Relaxed structures from a DFT study of the reaction In* + 2 Zn(CH3)2(g) → [2 Zn in In's place, with 1 CH3 adsorbed]* + In(CH3)3(g) at a top In atom (originally bonded to 5 O) on bare bixbyite In2O3(111)

They can include metastable forms and reference structures, such as a clean host or a free molecule. Learned potentials proposed many of the starting structures, and made any amorphous part.

A slab (CH3In47O72Zn2), relaxed in r2SCAN+rVV10 with the first 40 atoms held:
125
Lattice="14.3236 0 0 -7.1618 12.4046 0 0 0 27.5" pbc="T T F"
O -0.072 6.263 6
O 1.769 9.211 6
O -1.705 9.331 6
O 3.417 6.011 6.369
O -3.668 6.436 6.37
O 0.243 12.359 6.369
O 10.505 0.03 6.508
O 8.788 2.981 6.468
O 1.933 3.287 6.508
O 5.347 3.3 6.468
O 7.343 6.12 6.468
O 9.039 9.083 6.508
In -0.003 8.268 6.784
In 6.966 1.944 6.857
In 9.152 5.06 6.857
In 5.36 5.396 6.857
In -1.804 5.543 6.966
In 3.259 8.071 6.965
In -1.463 11.191 6.966
In 10.611 2.016 7.104
In 3.6 2.203 7.105
In 1.517 5.307 7.093
In 7.267 8.181 7.105
In -3.327 8.433 7.094
In 1.802 11.065 7.093
In 0.326 2.225 7.333
In -5.4 11.005 7.333
In 5.066 11.575 7.333
O 1.904 0.682 7.372
O 12.775 1.308 7.37
O 6.798 10.41 7.373
O 5.116 0.781 7.595
O 11.085 4.04 7.595
O 5.277 7.579 7.595
O -0.346 4.232 7.854
O 3.665 9.989 7.854
O -3.326 10.585 7.854
O 1.596 7.308 8.069
O -1.633 7.364 8.07
O 0.03 10.133 8.069
O 7.227 2.193 8.953
O 5.448 5.057 8.955
O 8.808 5.146 8.96
O 10.52 1.814 9.234
O 3.466 2.379 9.23
O 7.491 8.209 9.233
O 1.932 4.86 9.372
O -3.914 8.29 9.37
O 1.98 11.64 9.37
O 0.307 1.986 9.469
O -5.593 11.143 9.473
O 5.28 11.682 9.471
In 2.048 0.832 9.809
In 5.352 1.306 9.761
In 12.582 1.363 9.831
In 10.52 3.985 9.761
In 5.597 7.121 9.757
In 6.85 10.217 9.828
In -0.002 4.136 9.977
In 7.151 4.134 9.978
In -3.577 10.323 9.962
In 3.578 10.335 9.978
In 1.743 6.9 10.121
In -2.051 7.437 10.123
In 0.308 10.445 10.109
In 8.717 1.146 10.179
In 3.795 4.268 10.209
In 8.967 6.974 10.195
O -0.312 6.283 10.484
O 1.872 8.991 10.489
O -1.567 9.53 10.494
O -1.938 3.402 10.576
O 5.179 9.031 10.58
O -3.249 12.364 10.566
O 6.825 0.048 10.694
O 10.846 5.88 10.72
O 3.798 6.445 10.722
O 5.514 3.117 10.97
O 8.852 3.211 10.998
O 7.108 6.08 10.975
O 1.677 0.958 11.879
O 12.745 0.97 11.887
O 7.134 10.55 11.876
O 0.327 4.038 12.099
O -3.828 10.076 12.091
O 3.484 10.687 12.102
O 9.043 0.695 12.338
O 3.23 4.185 12.355
O 9.199 7.48 12.361
In -0.336 6.045 12.62
O 1.544 6.952 12.586
O -1.913 7.586 12.59
In 2.091 9.085 12.622
In -1.764 9.667 12.632
O 0.347 10.262 12.603
In 7.072 0.071 12.804
In -3.856 12.213 12.757
In -1.52 2.967 12.859
Zn 5.23 3.32 12.922
In 10.703 6.046 12.85
In 3.722 6.22 12.855
In 5.352 9.607 12.857
In 11.064 0.206 12.978
In 1.832 2.758 12.994
In 8.614 9.47 12.981
In 8.896 2.852 13.106
In 7.326 6.309 13.087
In 0.007 0.009 13.161
O 5.53 5.263 13.416
O 3.817 8.228 13.434
O 6.872 2.101 13.503
O -1.943 4.981 13.451
O 8.952 4.952 13.475
O -1.899 11.633 13.485
O 3.828 1.793 13.605
O 10.885 2.264 13.559
O 6.912 8.318 13.576
O -5.446 11.351 13.92
O 5.396 11.47 13.942
O 0.112 2.012 13.951
Zn 5.077 1.261 14.901
H 6.784 0.242 16.438
C 5.899 0.865 16.589
H 6.211 1.785 17.083
H 5.209 0.329 17.241

A slab (CH3In47O72Zn2), relaxed in r2SCAN+rVV10 with the first 40 atoms held:
125
Lattice="14.3236 0 0 -7.1618 12.4046 0 0 0 27.5" pbc="T T F"
O -0.072 6.263 6
O 1.769 9.211 6
O -1.705 9.331 6
O 3.417 6.011 6.369
O -3.668 6.436 6.37
O 0.243 12.359 6.369
O 10.505 0.03 6.508
O 8.788 2.981 6.468
O 1.933 3.287 6.508
O 5.347 3.3 6.468
O 7.343 6.12 6.468
O 9.039 9.083 6.508
In -0.003 8.268 6.784
In 6.966 1.944 6.857
In 9.152 5.06 6.857
In 5.36 5.396 6.857
In -1.804 5.543 6.966
In 3.259 8.071 6.965
In -1.463 11.191 6.966
In 10.611 2.016 7.104
In 3.6 2.203 7.105
In 1.517 5.307 7.093
In 7.267 8.181 7.105
In -3.327 8.433 7.094
In 1.802 11.065 7.093
In 0.326 2.225 7.333
In -5.4 11.005 7.333
In 5.066 11.575 7.333
O 1.904 0.682 7.372
O 12.775 1.308 7.37
O 6.798 10.41 7.373
O 5.116 0.781 7.595
O 11.085 4.04 7.595
O 5.277 7.579 7.595
O -0.346 4.232 7.854
O 3.665 9.989 7.854
O -3.326 10.585 7.854
O 1.596 7.308 8.069
O -1.633 7.364 8.07
O 0.03 10.133 8.069
O 7.227 2.193 8.953
O 5.448 5.057 8.955
O 8.808 5.146 8.96
O 10.52 1.814 9.234
O 3.466 2.379 9.23
O 7.491 8.209 9.233
O 1.932 4.86 9.373
O -3.914 8.289 9.37
O 1.98 11.64 9.37
O 0.306 1.986 9.469
O -5.594 11.143 9.473
O 5.28 11.682 9.471
In 2.047 0.832 9.808
In 5.352 1.306 9.761
In 12.582 1.363 9.831
In 10.52 3.985 9.761
In 5.597 7.121 9.757
In 6.85 10.216 9.828
In -0.002 4.136 9.977
In 7.151 4.133 9.978
In -3.577 10.323 9.962
In 3.578 10.335 9.978
In 1.744 6.9 10.121
In -2.051 7.437 10.123
In 0.308 10.445 10.109
In 8.717 1.146 10.18
In 3.795 4.268 10.21
In 8.967 6.974 10.195
O -0.312 6.283 10.484
O 1.872 8.991 10.489
O -1.567 9.531 10.494
O -1.937 3.402 10.576
O 5.179 9.03 10.58
O -3.249 12.364 10.566
O 6.825 0.048 10.694
O 10.846 5.88 10.72
O 3.798 6.444 10.722
O 5.513 3.117 10.97
O 8.853 3.211 10.997
O 7.108 6.079 10.975
O 1.676 0.957 11.878
O 12.745 0.97 11.887
O 7.134 10.55 11.876
O 0.327 4.038 12.099
O -3.828 10.075 12.091
O 3.484 10.687 12.102
O 9.043 0.695 12.339
O 3.23 4.185 12.356
O 9.199 7.481 12.361
In -0.336 6.045 12.62
O 1.544 6.952 12.586
O -1.912 7.587 12.59
In 2.091 9.085 12.622
In -1.763 9.668 12.632
O 0.347 10.262 12.604
In 7.071 0.073 12.804
In -3.858 12.213 12.755
In -1.519 2.967 12.858
Zn 5.235 3.32 12.923
In 10.703 6.046 12.85
In 3.723 6.219 12.855
In 5.352 9.606 12.857
In 11.064 0.206 12.979
In 1.832 2.757 12.994
In 8.614 9.47 12.981
In 8.897 2.853 13.105
In 7.326 6.309 13.087
In 0.006 0.008 13.161
O 5.531 5.263 13.416
O 3.817 8.227 13.434
O 6.874 2.103 13.5
O -1.943 4.981 13.451
O 8.953 4.953 13.476
O -1.899 11.635 13.484
O 3.826 1.79 13.605
O 10.885 2.264 13.559
O 6.912 8.318 13.577
O -5.446 11.351 13.92
O 5.396 11.47 13.943
O 0.112 2.012 13.951
Zn 5.07 1.251 14.9
H 6.714 0.127 16.426
C 5.91 0.851 16.577
H 6.34 1.757 17.006
H 5.195 0.428 17.283

A slab (CH3In47O72Zn2), relaxed in r2SCAN+rVV10 with the first 40 atoms held:
125
Lattice="14.3236 0 0 -7.1618 12.4046 0 0 0 27.5" pbc="T T F"
O -0.072 6.263 6
O 1.769 9.211 6
O -1.705 9.331 6
O 3.417 6.011 6.369
O -3.668 6.436 6.37
O 0.243 12.359 6.369
O 10.505 0.03 6.508
O 8.788 2.981 6.468
O 1.933 3.287 6.508
O 5.347 3.3 6.468
O 7.343 6.12 6.468
O 9.039 9.083 6.508
In -0.003 8.268 6.784
In 6.966 1.944 6.857
In 9.152 5.06 6.857
In 5.36 5.396 6.857
In -1.804 5.543 6.966
In 3.259 8.071 6.965
In -1.463 11.191 6.966
In 10.611 2.016 7.104
In 3.6 2.203 7.105
In 1.517 5.307 7.093
In 7.267 8.181 7.105
In -3.327 8.433 7.094
In 1.802 11.065 7.093
In 0.326 2.225 7.333
In -5.4 11.005 7.333
In 5.066 11.575 7.333
O 1.904 0.682 7.372
O 12.775 1.308 7.37
O 6.798 10.41 7.373
O 5.116 0.781 7.595
O 11.085 4.04 7.595
O 5.277 7.579 7.595
O -0.346 4.232 7.854
O 3.665 9.989 7.854
O -3.326 10.585 7.854
O 1.596 7.308 8.069
O -1.633 7.364 8.07
O 0.03 10.133 8.069
O 7.225 2.19 8.953
O 5.448 5.051 8.967
O 8.798 5.153 8.963
O 10.522 1.816 9.236
O 3.467 2.383 9.235
O 7.48 8.192 9.238
O 1.947 4.867 9.385
O -3.919 8.294 9.371
O 1.973 11.644 9.358
O 0.308 1.993 9.463
O -5.597 11.136 9.462
O 5.281 11.683 9.467
In 2.044 0.826 9.829
In 5.348 1.285 9.754
In 12.585 1.371 9.826
In 10.526 3.988 9.76
In 5.59 7.119 9.753
In 6.853 10.219 9.807
In 0.014 4.138 9.978
In 7.147 4.116 9.984
In -3.585 10.335 9.975
In 3.569 10.347 9.961
In 1.745 6.912 10.111
In -2.05 7.442 10.119
In 0.304 10.452 10.12
In 8.714 1.141 10.191
In 3.806 4.259 10.243
In 8.964 6.974 10.184
O -0.302 6.296 10.492
O 1.881 8.994 10.495
O -1.573 9.527 10.485
O -1.925 3.422 10.578
O 5.176 9.038 10.57
O -3.256 12.369 10.574
O 6.828 0.053 10.707
O 10.833 5.892 10.723
O 3.796 6.465 10.726
O 5.518 3.09 10.997
O 8.866 3.22 10.982
O 7.079 6.059 11.003
O 1.602 0.904 11.865
O 12.721 0.979 11.873
O 7.139 10.536 11.861
O 0.383 4.06 12.096
O -3.853 10.078 12.097
O 3.484 10.71 12.075
O 9.042 0.684 12.34
O 3.35 4.208 12.404
O 9.162 7.508 12.371
In -0.318 6.052 12.624
O 1.557 6.986 12.622
O -1.92 7.582 12.583
In 2.1 9.122 12.634
In -1.769 9.662 12.621
O 0.36 10.261 12.578
In 7.045 0.08 12.844
In 10.721 6.067 12.848
In 3.662 6.24 12.841
In 5.343 9.697 12.771
Zn 5.124 2.769 12.918
In -1.514 2.978 12.852
In -3.855 12.219 12.851
In 11.049 0.238 12.977
In 1.842 2.735 12.986
In 8.612 9.507 13.008
In 8.908 2.867 13.084
In 7.39 6.348 13.066
In 0 0.036 13.159
O 6.935 2.13 13.425
O -1.926 4.99 13.44
O -1.888 11.57 13.439
O 8.972 4.977 13.468
O 3.849 8.289 13.491
O 3.638 1.763 13.557
O 10.882 2.296 13.552
O 6.87 8.38 13.684
O 0.077 2.035 13.938
O 5.49 5.954 13.862
O 5.383 11.5 13.927
O -5.485 11.352 13.959
Zn 5.41 7.562 14.991
H 4.91 9.353 16.662
C 5.127 8.288 16.757
H 4.295 7.798 17.264
H 6.024 8.171 17.367

A slab (CH3In47O72Zn2), relaxed in r2SCAN+rVV10 with the first 40 atoms held:
125
Lattice="14.3236 0 0 -7.1618 12.4046 0 0 0 27.5" pbc="T T F"
O -0.072 6.263 6
O 1.769 9.211 6
O -1.705 9.331 6
O 3.417 6.011 6.369
O -3.668 6.436 6.37
O 0.243 12.359 6.369
O 10.505 0.03 6.508
O 8.788 2.981 6.468
O 1.933 3.287 6.508
O 5.347 3.3 6.468
O 7.343 6.12 6.468
O 9.039 9.083 6.508
In -0.003 8.268 6.784
In 6.966 1.944 6.857
In 9.152 5.06 6.857
In 5.36 5.396 6.857
In -1.804 5.543 6.966
In 3.259 8.071 6.965
In -1.463 11.191 6.966
In 10.611 2.016 7.104
In 3.6 2.203 7.105
In 1.517 5.307 7.093
In 7.267 8.181 7.105
In -3.327 8.433 7.094
In 1.802 11.065 7.093
In 0.326 2.225 7.333
In -5.4 11.005 7.333
In 5.066 11.575 7.333
O 1.904 0.682 7.372
O 12.775 1.308 7.37
O 6.798 10.41 7.373
O 5.116 0.781 7.595
O 11.085 4.04 7.595
O 5.277 7.579 7.595
O -0.346 4.232 7.854
O 3.665 9.989 7.854
O -3.326 10.585 7.854
O 1.596 7.308 8.069
O -1.633 7.364 8.07
O 0.03 10.133 8.069
O 7.247 2.199 8.951
O 5.457 5.046 8.955
O 8.806 5.146 8.96
O 10.519 1.809 9.225
O 3.463 2.38 9.231
O 7.493 8.198 9.226
O 1.934 4.862 9.356
O -3.917 8.307 9.397
O 1.977 11.641 9.368
O 0.312 1.972 9.481
O -5.589 11.14 9.466
O 5.278 11.679 9.464
In 5.599 7.106 9.746
In 2.06 0.823 9.791
In 5.381 1.334 9.751
In 12.571 1.363 9.807
In 10.525 3.988 9.755
In 6.845 10.205 9.778
In 0.006 4.136 9.975
In 7.151 4.127 10.003
In -3.595 10.332 9.985
In 3.567 10.337 9.972
In 1.75 6.898 10.122
In -2.047 7.443 10.122
In 0.298 10.461 10.127
In 8.727 1.143 10.194
In 3.798 4.268 10.228
In 8.967 6.966 10.191
O -0.316 6.282 10.481
O 1.876 8.998 10.479
O -1.601 9.549 10.511
O -3.21 12.374 10.519
O -1.937 3.387 10.572
O 5.176 9.027 10.551
O 6.835 0.07 10.721
O 10.854 5.884 10.713
O 3.806 6.469 10.706
O 5.516 3.115 10.992
O 8.884 3.215 10.993
O 7.114 6.081 10.979
O 7.134 10.519 11.822
O 1.698 0.814 11.888
O 12.701 0.929 11.862
O 0.305 4.01 12.093
O 3.531 10.667 12.117
O -3.893 10.243 12.198
O 9.094 0.664 12.327
O 3.114 4.271 12.276
O 9.212 7.504 12.338
In -0.331 6.034 12.615
O 1.523 6.962 12.574
O -1.926 7.601 12.587
In 2.086 9.069 12.616
In -1.753 9.672 12.645
O 0.373 10.261 12.568
In -3.618 12.383 12.695
In -1.518 2.962 12.85
In 10.714 6.07 12.844
In 3.731 6.19 12.846
In 5.342 9.537 12.771
In 7.094 0.124 12.853
In 0.006 0.013 12.98
In 11.069 0.174 13.004
In 1.852 2.735 12.966
Zn 5.272 3.175 13.022
In 8.589 9.439 12.958
In 8.96 2.867 13.099
In 7.304 6.258 13.094
O 7.006 2.151 13.445
O -1.943 4.984 13.443
O 5.523 5.195 13.403
O 3.811 8.199 13.421
O 3.759 1.897 13.451
O 8.985 4.975 13.474
O -1.823 11.587 13.469
O 10.923 2.234 13.596
O 6.88 8.276 13.568
O 0.102 1.962 13.884
O 5.463 11.399 13.982
O -5.971 11.1 14.246
Zn 6.901 10.751 15.437
H 5.627 9.254 16.981
C 6.205 10.168 17.13
H 5.543 10.933 17.539
H 6.997 9.967 17.851

A slab (CH3In47O72Zn2), relaxed in r2SCAN+rVV10 with the first 40 atoms held:
125
Lattice="14.3236 0 0 -7.1618 12.4046 0 0 0 27.5" pbc="T T F"
O -0.072 6.263 6
O 1.769 9.211 6
O -1.705 9.331 6
O 3.417 6.011 6.369
O -3.668 6.436 6.37
O 0.243 12.359 6.369
O 10.505 0.03 6.508
O 8.788 2.981 6.468
O 1.933 3.287 6.508
O 5.347 3.3 6.468
O 7.343 6.12 6.468
O 9.039 9.083 6.508
In -0.003 8.268 6.784
In 6.966 1.944 6.857
In 9.152 5.06 6.857
In 5.36 5.396 6.857
In -1.804 5.543 6.966
In 3.259 8.071 6.965
In -1.463 11.191 6.966
In 10.611 2.016 7.104
In 3.6 2.203 7.105
In 1.517 5.307 7.093
In 7.267 8.181 7.105
In -3.327 8.433 7.094
In 1.802 11.065 7.093
In 0.326 2.225 7.333
In -5.4 11.005 7.333
In 5.066 11.575 7.333
O 1.904 0.682 7.372
O 12.775 1.308 7.37
O 6.798 10.41 7.373
O 5.116 0.781 7.595
O 11.085 4.04 7.595
O 5.277 7.579 7.595
O -0.346 4.232 7.854
O 3.665 9.989 7.854
O -3.326 10.585 7.854
O 1.596 7.308 8.069
O -1.633 7.364 8.07
O 0.03 10.133 8.069
O 7.247 2.199 8.95
O 5.457 5.046 8.955
O 8.806 5.146 8.96
O 10.519 1.809 9.225
O 3.463 2.38 9.231
O 7.493 8.199 9.226
O 1.934 4.862 9.356
O -3.917 8.307 9.397
O 1.977 11.641 9.368
O 0.312 1.972 9.481
O -5.589 11.14 9.466
O 5.278 11.679 9.464
In 5.599 7.106 9.746
In 2.059 0.823 9.793
In 5.381 1.334 9.75
In 12.571 1.363 9.808
In 10.525 3.987 9.755
In 6.845 10.206 9.778
In 0.006 4.136 9.975
In 7.151 4.127 10.003
In -3.595 10.332 9.985
In 3.567 10.337 9.971
In 1.75 6.898 10.122
In -2.047 7.443 10.122
In 0.298 10.461 10.127
In 8.727 1.143 10.194
In 3.797 4.268 10.228
In 8.967 6.965 10.19
O -0.316 6.281 10.481
O 1.875 8.998 10.479
O -1.601 9.549 10.511
O -3.21 12.375 10.518
O -1.937 3.387 10.572
O 5.176 9.027 10.551
O 6.835 0.07 10.721
O 10.854 5.883 10.713
O 3.806 6.469 10.706
O 5.516 3.115 10.992
O 8.884 3.215 10.992
O 7.114 6.081 10.979
O 7.134 10.52 11.823
O 1.698 0.812 11.89
O 12.702 0.929 11.863
O 0.305 4.009 12.093
O 3.53 10.666 12.116
O -3.893 10.244 12.198
O 9.094 0.664 12.326
O 3.113 4.272 12.276
O 9.212 7.504 12.337
In -0.331 6.033 12.615
O 1.522 6.962 12.574
O -1.926 7.601 12.587
In 2.086 9.068 12.616
In -1.753 9.672 12.644
O 0.373 10.261 12.567
In -3.615 12.384 12.693
In -1.518 2.962 12.85
In 10.714 6.07 12.844
In 3.73 6.19 12.846
In 5.341 9.538 12.77
In 7.095 0.124 12.853
In 0.005 0.012 12.986
In 11.069 0.174 13.004
In 1.852 2.734 12.966
Zn 5.273 3.175 13.023
In 8.589 9.439 12.956
In 8.96 2.867 13.099
In 7.304 6.258 13.094
O 7.006 2.151 13.445
O -1.943 4.984 13.443
O 5.523 5.195 13.403
O 3.811 8.199 13.421
O 3.76 1.897 13.451
O 8.985 4.975 13.474
O -1.823 11.587 13.469
O 10.923 2.234 13.596
O 6.879 8.276 13.567
O 0.102 1.962 13.885
O 5.46 11.398 13.981
O -5.976 11.094 14.251
Zn 6.899 10.725 15.434
H 5.473 9.295 16.899
C 6.167 10.112 17.101
H 5.618 10.922 17.584
H 6.939 9.756 17.784
